Relaxed surfaces of CsTa14W4Nb4As4 (P4/mmm)

Miller indices refer to the conventional cell with roughly a = 4.7 Å, c = 24.7 Å. A slab's termination, or an adsorbate's site, needn't be the most stable one. Unless it was free, the lattice is the bulk crystal's, which may come from another functional.

A (100) slab (12 As, 3 Cs, 12 Nb, 42 Ta and 12 W atoms), relaxed in r2SCAN with the first 27 atoms held:
81
Lattice="4.7046 0 0 0 24.3015 0 0 0 28.1415" pbc="T T F"
Ta 2.352 0 12.895
Ta 0 1.623 12.895
Ta 2.352 3.294 12.895
W 0 4.859 12.895
Ta 2.352 6.399 12.895
Nb 0 8.084 12.895
As 2.352 9.235 12.895
Cs 0 12.151 12.895
As 2.352 15.066 12.895
Nb 0 16.218 12.895
Ta 2.352 17.903 12.895
W 0 19.442 12.895
Ta 2.352 21.008 12.895
Ta 0 22.678 12.895
Ta 0 0 15.247
Ta 2.352 1.618 15.247
Ta 0 3.294 15.247
W 2.352 4.856 15.247
Ta 0 6.399 15.247
Nb 2.352 8.11 15.247
As 0 9.235 15.247
As 0 15.066 15.247
Nb 2.352 16.191 15.247
Ta 0 17.903 15.247
W 2.352 19.446 15.247
Ta 0 21.008 15.247
Ta 2.352 22.684 15.247
As 2.352 8.701 7.49
As 2.352 15.601 7.49
Cs 0 12.151 7.782
Nb 0 7.819 8.156
Nb 0 16.483 8.156
Ta 2.352 0 8.332
Ta 0 1.612 8.332
Ta 2.352 6.208 8.316
Ta 2.352 18.094 8.316
Ta 0 22.689 8.332
Ta 2.352 3.208 8.384
W 0 4.766 8.401
W 0 19.536 8.401
Ta 2.352 21.094 8.384
Nb 2.352 8.121 10.437
As 0 9.216 10.378
As 0 15.085 10.378
Nb 2.352 16.18 10.437
Ta 0 0 10.591
Ta 2.352 1.6 10.617
Ta 0 3.256 10.621
W 2.352 4.816 10.624
Ta 0 6.387 10.565
Ta 0 17.915 10.565
W 2.352 19.485 10.624
Ta 0 21.046 10.621
Ta 2.352 22.701 10.617
Ta 0 1.595 17.522
Ta 2.352 3.242 17.517
W 0 4.802 17.51
W 0 19.499 17.51
Ta 2.352 21.06 17.517
Ta 0 22.707 17.522
Ta 2.352 0 17.55
Ta 2.352 6.371 17.573
Ta 2.352 17.93 17.573
Nb 0 8.089 17.699
Nb 0 16.212 17.699
As 2.352 9.197 17.776
As 2.352 15.104 17.776
Cs 0 12.151 19.127
W 2.352 4.733 19.742
W 2.352 19.569 19.742
Ta 0 0 19.818
Ta 2.352 1.601 19.82
Ta 0 3.183 19.762
Ta 0 6.166 19.822
Ta 0 18.136 19.822
Ta 0 21.119 19.762
Ta 2.352 22.701 19.82
Nb 2.352 7.794 19.991
Nb 2.352 16.507 19.991
As 0 8.633 20.651
As 0 15.668 20.651

A (101) slab (12 As, 3 Cs, 12 Nb, 42 Ta and 12 W atoms), relaxed in r2SCAN with the first 39 atoms held:
81
Lattice="4.7046 0 0 0 24.7527 0 0 0 31.4377" pbc="T T F"
Ta 0 24.558 12.563
As 0 13.45 12.809
Ta 2.352 1.445 12.881
Nb 2.352 14.555 13.023
W 0 2.982 13.178
Ta 0 16.235 13.348
Ta 2.352 4.494 13.471
W 2.352 17.75 13.641
Nb 0 6.148 13.791
Ta 0 19.284 13.938
As 2.352 7.279 14.01
Ta 2.352 20.929 14.257
Cs 0 10.141 14.564
Ta 0 22.517 14.564
Ta 2.352 24.105 14.872
As 2.352 13.003 15.118
Ta 0 0.998 15.19
Nb 0 14.134 15.337
W 2.352 2.532 15.487
Ta 2.352 15.788 15.657
Ta 0 4.047 15.78
W 0 17.299 15.95
Nb 2.352 5.727 16.106
Ta 2.352 18.837 16.248
As 0 6.831 16.319
Ta 0 20.476 16.565
Ta 2.352 22.07 16.874
Ta 0 23.664 17.182
As 0 12.556 17.428
Ta 2.352 0.551 17.5
Nb 2.352 13.661 17.642
W 0 2.088 17.797
Ta 0 15.341 17.967
Ta 2.352 3.599 18.09
W 2.352 16.856 18.26
Nb 0 5.254 18.41
As 2.352 6.384 18.629
Ta 0 18.389 18.557
Ta 2.352 20.035 18.876
As 0 15.073 7.649
Nb 2.352 15.781 8.433
Ta 0 17.361 8.898
W 2.352 18.753 9.251
Ta 0 20.273 9.527
Cs 0 11.149 9.726
Ta 2.352 21.835 9.769
Ta 0 23.405 10.059
As 2.352 13.983 10.341
Ta 2.352 0.243 10.362
Nb 0 15.077 10.625
Ta 0 1.838 10.696
W 2.352 3.366 11.012
As 0 7.436 11.027
Ta 2.352 16.719 11.068
Ta 0 4.813 11.229
W 0 18.245 11.43
Nb 2.352 6.449 11.504
Ta 2.352 19.779 11.719
Ta 0 21.402 12.027
Ta 2.352 22.982 12.29
Ta 0 21.605 19.144
Ta 2.352 23.182 19.409
Ta 0 0.052 19.717
Cs 0 9.317 19.747
Nb 0 13.42 19.938
W 2.352 1.585 20.001
Ta 2.352 15.037 20.206
Ta 0 3.108 20.372
As 2.352 12.426 20.405
W 0 16.474 20.426
Ta 2.352 18.004 20.742
Nb 2.352 4.781 20.828
As 0 5.821 21.108
Ta 0 19.59 21.074
Ta 2.352 21.184 21.379
Ta 0 22.751 21.666
Ta 2.352 24.312 21.906
W 0 1.078 22.186
Ta 2.352 2.467 22.527
Nb 0 4.051 23.021
As 2.352 4.709 23.821

A (101) slab (20 As, 5 Cs, 20 Nb, 70 Ta and 20 W atoms), relaxed in r2SCAN with the first 39 atoms held:
135
Lattice="4.7046 0 0 0 24.7527 0 0 0 40.6754" pbc="T T F"
Ta 0 23.664 17.182
As 0 12.556 17.428
Ta 2.352 0.551 17.5
Nb 2.352 13.661 17.642
W 0 2.088 17.797
Ta 0 15.341 17.967
Ta 2.352 3.599 18.09
W 2.352 16.856 18.26
Nb 0 5.254 18.41
As 2.352 6.384 18.629
Ta 0 18.389 18.557
Ta 2.352 20.035 18.876
Cs 0 9.247 19.183
Ta 0 21.623 19.183
Ta 2.352 23.211 19.49
As 2.352 12.109 19.737
Ta 0 0.104 19.809
Nb 0 13.24 19.956
W 2.352 1.638 20.106
Ta 2.352 14.894 20.276
Ta 0 3.152 20.399
W 0 16.405 20.569
Nb 2.352 4.833 20.724
As 0 5.937 20.938
Ta 2.352 17.942 20.866
Ta 0 19.582 21.184
Ta 2.352 21.176 21.492
Ta 0 22.77 21.801
As 0 11.662 22.047
Ta 2.352 24.41 22.118
Nb 2.352 12.767 22.26
W 0 1.194 22.416
Ta 0 14.447 22.586
Ta 2.352 2.705 22.709
W 2.352 15.962 22.879
Nb 0 4.36 23.029
As 2.352 5.49 23.248
Ta 0 17.495 23.176
Ta 2.352 19.141 23.494
As 0 15.167 7.525
Nb 2.352 15.833 8.35
Ta 0 17.378 8.898
W 2.352 18.744 9.304
Cs 0 11.098 9.635
Ta 0 20.252 9.608
Ta 2.352 21.791 9.87
As 2.352 13.975 10.188
Ta 0 23.349 10.176
Ta 2.352 0.167 10.467
Nb 0 15.067 10.513
Ta 0 1.713 10.796
As 0 7.251 10.779
W 2.352 3.233 11.081
Ta 2.352 16.688 11.051
Ta 0 4.665 11.226
Nb 2.352 6.287 11.323
W 0 18.203 11.475
Ta 2.352 19.722 11.813
Ta 0 21.342 12.134
Ta 2.352 22.915 12.402
As 0 13.414 12.632
Ta 0 24.482 12.719
Nb 2.352 14.493 12.887
Ta 2.352 1.359 13.021
W 0 2.899 13.282
Ta 0 16.156 13.326
Ta 2.352 4.455 13.483
Nb 0 6.161 13.618
As 2.352 7.275 13.739
W 2.352 17.671 13.695
Ta 0 19.21 14.044
Ta 2.352 20.867 14.371
Cs 0 10.124 14.455
Ta 0 22.47 14.662
Ta 2.352 24.076 14.96
As 2.352 12.97 15.056
Ta 0 0.987 15.265
Nb 0 14.07 15.26
W 2.352 2.541 15.537
Ta 2.352 15.725 15.634
Ta 0 4.073 15.789
Nb 2.352 5.774 16.034
W 0 17.237 15.965
As 0 6.848 16.222
Ta 2.352 18.783 16.293
Ta 0 20.438 16.617
Ta 2.352 22.053 16.924
Ta 0 20.748 23.748
Cs 0 8.34 23.953
Ta 2.352 22.359 24.054
Ta 0 24.018 24.379
As 2.352 11.211 24.459
Nb 0 12.3 24.645
W 2.352 0.808 24.71
Ta 2.352 13.978 24.883
Ta 0 2.324 25.047
W 0 15.506 25.135
Nb 2.352 4.005 25.426
Ta 2.352 17.063 25.407
As 0 5.078 25.635
Ta 0 18.723 25.711
Ta 2.352 20.332 26.01
Ta 0 21.936 26.299
Ta 2.352 23.59 26.628
As 0 10.769 26.935
W 0 0.378 26.981
Nb 2.352 11.863 27.053
Ta 0 13.595 27.189
Ta 2.352 1.891 27.351
W 2.352 15.156 27.388
Ta 0 16.691 27.649
Nb 0 3.533 27.796
Ta 2.352 18.321 27.953
As 2.352 4.63 28.053
Ta 0 19.884 28.267
Ta 2.352 21.453 28.537
Ta 0 23.07 28.858
Cs 0 7.604 29.194
W 2.352 24.588 29.193
Nb 0 11.79 29.351
Ta 2.352 13.394 29.438
Ta 0 1.346 29.628
W 0 14.819 29.589
As 2.352 10.813 29.88
Ta 2.352 16.339 29.876
Nb 2.352 2.995 30.182
Ta 0 17.876 30.204
As 0 4.031 30.506
Ta 2.352 19.448 30.498
Ta 0 21.001 30.8
Ta 2.352 22.539 31.06
W 0 24.045 31.371
Ta 2.352 0.656 31.764
Nb 0 2.197 32.348
As 2.352 2.816 33.187

A (201) slab (20 As, 5 Cs, 20 Nb, 70 Ta and 20 W atoms), relaxed in r2SCAN with the first 48 atoms held:
135
Lattice="4.7046 0 0 0 48.8302 0 0 0 27.8059" pbc="T T F"
W 0 4.383 11.889
W 2.352 28.795 11.889
Ta 2.352 5.916 12.038
Ta 0 30.331 12.038
Nb 0 7.593 12.2
Nb 2.352 32.034 12.203
As 2.352 8.739 12.311
As 0 33.154 12.311
Cs 0 11.641 12.592
As 2.352 14.543 12.873
As 0 38.958 12.873
Nb 0 15.689 12.984
Nb 2.352 40.078 12.981
Ta 2.352 17.366 13.146
Ta 0 41.781 13.146
W 0 18.899 13.294
W 2.352 43.317 13.295
Ta 2.352 20.457 13.445
Ta 0 44.872 13.445
Ta 0 22.119 13.606
Ta 2.352 46.54 13.607
Ta 2.352 23.735 13.762
Ta 0 48.15 13.762
Ta 2.352 0.93 13.918
Ta 0 25.351 13.919
Ta 0 2.598 14.08
Ta 2.352 27.014 14.08
W 2.352 4.153 14.23
W 0 28.572 14.231
Ta 0 5.689 14.379
Ta 2.352 30.104 14.379
Nb 2.352 7.393 14.544
Nb 0 31.781 14.541
As 0 8.512 14.652
As 2.352 32.927 14.652
Cs 0 35.829 14.933
As 0 14.316 15.214
As 2.352 38.731 15.214
Nb 2.352 15.436 15.322
Nb 0 39.878 15.325
Ta 0 17.14 15.487
Ta 2.352 41.555 15.487
W 2.352 18.675 15.636
W 0 43.087 15.636
Ta 0 20.23 15.787
Ta 2.352 44.645 15.787
Ta 2.352 21.898 15.948
Ta 0 46.308 15.947
As 2.352 15.704 7.547
As 0 40.058 7.572
Nb 0 16.42 8.287
Nb 2.352 40.826 8.298
Ta 2.352 18.052 8.631
Ta 0 42.443 8.622
W 0 19.464 8.834
W 2.352 43.859 8.836
Ta 2.352 21.013 8.969
Ta 0 45.411 8.964
Ta 0 22.585 9.076
Ta 2.352 46.984 9.074
Ta 2.352 24.199 9.237
Ta 0 48.605 9.239
As 2.352 33.001 9.327
Ta 2.352 1.402 9.377
As 0 8.555 9.374
Ta 0 25.833 9.38
Cs 0 36.239 9.473
Ta 0 2.985 9.553
Ta 2.352 27.413 9.553
W 2.352 4.531 9.708
W 0 28.965 9.713
Ta 0 5.98 9.775
Ta 2.352 30.419 9.784
Nb 2.352 7.662 9.896
Nb 0 32.058 9.896
As 0 14.852 10.367
As 2.352 39.23 10.374
Nb 2.352 15.905 10.537
Nb 0 40.324 10.548
Ta 0 17.63 10.83
Ta 2.352 42.027 10.833
W 2.352 19.185 11.05
W 0 43.587 11.044
Ta 0 20.739 11.19
Ta 2.352 45.143 11.19
Ta 2.352 22.387 11.336
Ta 0 46.793 11.333
Ta 0 23.985 11.449
Ta 2.352 48.396 11.446
Ta 0 1.159 11.624
Ta 2.352 25.577 11.624
Ta 2.352 2.803 11.788
Ta 0 27.224 11.79
Ta 0 23.49 16.094
Ta 2.352 47.9 16.094
Ta 0 0.674 16.2
Ta 2.352 25.095 16.203
Ta 2.352 2.327 16.339
Ta 0 26.754 16.342
W 0 3.884 16.482
W 2.352 28.307 16.491
Ta 2.352 5.445 16.69
Ta 0 29.867 16.691
Nb 0 7.148 16.978
Nb 2.352 31.588 16.983
As 2.352 8.242 17.15
As 0 32.664 17.132
Nb 0 15.404 17.628
Nb 2.352 39.788 17.63
Ta 2.352 17.042 17.739
Ta 0 41.446 17.744
W 0 18.491 17.826
W 2.352 42.901 17.827
Cs 0 11.234 18.021
Ta 2.352 20.048 17.99
Ta 0 44.456 17.993
As 2.352 14.462 18.2
Ta 0 21.649 18.162
As 0 38.855 18.202
Ta 2.352 46.06 18.166
Ta 2.352 23.294 18.302
Ta 0 47.701 18.304
Ta 2.352 0.492 18.456
Ta 0 24.924 18.454
Ta 0 2.063 18.565
Ta 2.352 26.494 18.568
W 2.352 3.616 18.69
W 0 28.053 18.691
Ta 0 5.031 18.903
Ta 2.352 29.472 18.913
Nb 2.352 6.648 19.226
Nb 0 31.047 19.215
Cs 0 35.009 19.839
As 0 7.415 19.954
As 2.352 31.882 19.974

A (201) slab (20 As, 5 Cs, 20 Nb, 70 Ta and 20 W atoms), relaxed in r2SCAN with the first 50 atoms held:
135
Lattice="4.7046 0 0 0 48.8302 0 0 0 28.0868" pbc="T T F"
W 2.352 4.153 11.889
W 0 28.572 11.889
Ta 0 5.689 12.038
Ta 2.352 30.104 12.038
Nb 2.352 7.393 12.203
Nb 0 31.781 12.2
As 0 8.512 12.311
As 2.352 32.927 12.311
Cs 0 35.829 12.592
As 0 14.316 12.873
As 2.352 38.731 12.873
Nb 2.352 15.436 12.981
Nb 0 39.878 12.984
Ta 0 17.14 13.146
Ta 2.352 41.555 13.146
W 2.352 18.675 13.295
W 0 43.087 13.294
Ta 0 20.23 13.445
Ta 2.352 44.645 13.445
Ta 2.352 21.898 13.607
Ta 0 46.308 13.606
Ta 0 23.509 13.762
Ta 2.352 47.924 13.762
Ta 0 0.709 13.919
Ta 2.352 25.119 13.918
Ta 2.352 2.372 14.08
Ta 0 26.787 14.08
W 0 3.93 14.231
W 2.352 28.342 14.23
Ta 2.352 5.462 14.379
Ta 0 29.877 14.379
Nb 0 7.139 14.541
Nb 2.352 31.581 14.544
As 2.352 8.286 14.652
As 0 32.701 14.652
Cs 0 11.188 14.933
As 2.352 14.09 15.214
As 0 38.505 15.214
Nb 0 15.236 15.325
Nb 2.352 39.625 15.322
Ta 2.352 16.913 15.487
Ta 0 41.328 15.487
W 0 18.445 15.636
W 2.352 42.864 15.636
Ta 2.352 20.004 15.787
Ta 0 44.419 15.787
Ta 0 21.666 15.947
Ta 2.352 46.087 15.948
Ta 2.352 23.282 16.104
Ta 0 47.697 16.104
As 0 15.411 7.576
Nb 2.352 16.186 8.297
Nb 0 40.907 8.327
Ta 0 17.801 8.619
Ta 2.352 42.222 8.684
W 2.352 19.218 8.833
W 0 43.675 8.825
Ta 2.352 45.209 8.918
Ta 0 20.765 8.967
Ta 2.352 22.353 9.077
Ta 0 46.764 9.07
Ta 0 23.977 9.236
Ta 2.352 48.396 9.228
As 2.352 8.354 9.326
Ta 0 1.187 9.372
Ta 2.352 25.588 9.372
As 0 32.745 9.373
Cs 0 11.592 9.491
Ta 2.352 2.769 9.556
Ta 0 27.173 9.552
W 0 4.319 9.712
W 2.352 28.721 9.707
Ta 2.352 5.773 9.779
Ta 0 30.17 9.775
Nb 0 7.412 9.895
Nb 2.352 31.85 9.895
As 0 39.117 10.264
As 2.352 14.593 10.379
Nb 0 15.688 10.543
Nb 2.352 40.16 10.577
Ta 2.352 17.389 10.833
Ta 0 41.85 10.872
W 0 18.951 11.04
W 2.352 43.379 11.023
Ta 2.352 20.507 11.185
Ta 0 44.938 11.193
Ta 0 22.153 11.331
Ta 2.352 46.573 11.323
Ta 2.352 23.755 11.448
Ta 0 48.167 11.447
Ta 2.352 0.934 11.624
Ta 0 25.349 11.627
Ta 0 2.579 11.788
Ta 2.352 26.992 11.787
Ta 2.352 0.453 16.202
Ta 0 24.867 16.2
Ta 0 2.106 16.342
Ta 2.352 26.519 16.344
W 2.352 3.658 16.487
W 0 28.076 16.482
Ta 0 5.217 16.691
Ta 2.352 29.637 16.691
Nb 2.352 6.937 16.986
Nb 0 31.339 16.976
As 0 8.006 17.15
As 2.352 32.435 17.147
Nb 2.352 15.072 17.64
Nb 0 39.59 17.625
Ta 0 16.779 17.714
Ta 2.352 41.229 17.739
W 2.352 18.245 17.819
W 0 42.679 17.822
Ta 0 19.788 17.978
Cs 0 35.417 18.045
Ta 2.352 44.239 17.991
Ta 2.352 21.438 18.155
As 2.352 38.647 18.195
Ta 0 45.848 18.162
Ta 0 23.061 18.306
Ta 2.352 47.48 18.305
Ta 0 0.28 18.469
As 0 14.273 18.482
Ta 2.352 24.688 18.468
Ta 2.352 1.843 18.571
Ta 0 26.265 18.565
W 0 3.395 18.693
W 2.352 27.812 18.694
Ta 2.352 4.81 18.909
Ta 0 29.229 18.903
As 2.352 13.079 19.095
Nb 0 6.387 19.223
Nb 2.352 30.844 19.227
As 2.352 7.185 19.999
As 0 31.614 19.952
Cs 0 10.328 20.12

A (102) slab (12 As, 3 Cs, 12 Nb, 42 Ta and 12 W atoms), relaxed in r2SCAN with the first 56 atoms held:
81
Lattice="4.7046 0 0 0 26.0595 0 0 0 34.0171" pbc="T T F"
Ta 0 18.741 12.529
As 2.352 12.351 12.577
Ta 2.352 25.734 12.714
Nb 0 13.425 12.993
Ta 2.352 20.304 13.134
W 0 1.134 13.279
Ta 2.352 14.997 13.601
Ta 0 21.813 13.718
Ta 2.352 2.57 13.835
W 0 16.432 14.157
Ta 2.352 23.321 14.302
Nb 0 4.141 14.443
Ta 2.352 17.892 14.723
As 0 11.502 14.771
As 2.352 5.215 14.859
Ta 0 24.884 14.907
Nb 2.352 12.551 15.177
Ta 0 19.45 15.326
W 2.352 0.282 15.471
Ta 0 14.147 15.795
Cs 0 7.934 15.912
Ta 2.352 20.963 15.912
Ta 0 1.72 16.028
W 2.352 15.586 16.352
Ta 0 22.477 16.498
Nb 2.352 3.316 16.646
Ta 0 17.043 16.916
As 2.352 10.653 16.964
As 0 4.366 17.053
Ta 2.352 24.035 17.101
Nb 0 11.727 17.38
Ta 2.352 18.606 17.521
W 0 25.495 17.666
Ta 2.352 13.298 17.989
Ta 0 20.114 18.105
Ta 2.352 0.871 18.222
W 0 14.733 18.544
Ta 2.352 21.623 18.689
Nb 0 2.442 18.83
Ta 2.352 16.193 19.11
As 2.352 3.516 19.246
As 0 9.803 19.158
Ta 0 23.186 19.295
Nb 2.352 10.852 19.564
Ta 0 17.751 19.713
W 2.352 24.642 19.859
Ta 0 12.449 20.182
Cs 0 6.235 20.299
Ta 2.352 19.265 20.299
Ta 0 0.022 20.416
W 2.352 13.887 20.739
Ta 0 20.779 20.885
Nb 2.352 1.618 21.034
Ta 0 15.344 21.303
As 0 2.667 21.44
Ta 2.352 22.336 21.488
As 2.352 14.855 7.735
Nb 0 15.366 8.639
Ta 2.352 16.84 9.397
W 0 18.153 9.95
As 0 13.305 10.229
Ta 2.352 19.608 10.494
Nb 2.352 14.287 10.687
Ta 0 21.135 11.039
Cs 0 9.954 11.31
Ta 0 15.857 11.417
Ta 2.352 22.641 11.621
W 2.352 17.297 12.042
Ta 0 24.166 12.207
Ta 2.352 16.917 21.811
W 0 23.785 21.972
Ta 0 18.439 22.393
Ta 2.352 25.227 22.59
Ta 2.352 19.944 22.978
Nb 0 0.747 23.334
Ta 0 21.479 23.523
As 2.352 1.718 23.771
W 2.352 22.933 24.066
Ta 0 24.252 24.612
Nb 2.352 25.733 25.373
As 0 0.177 26.272
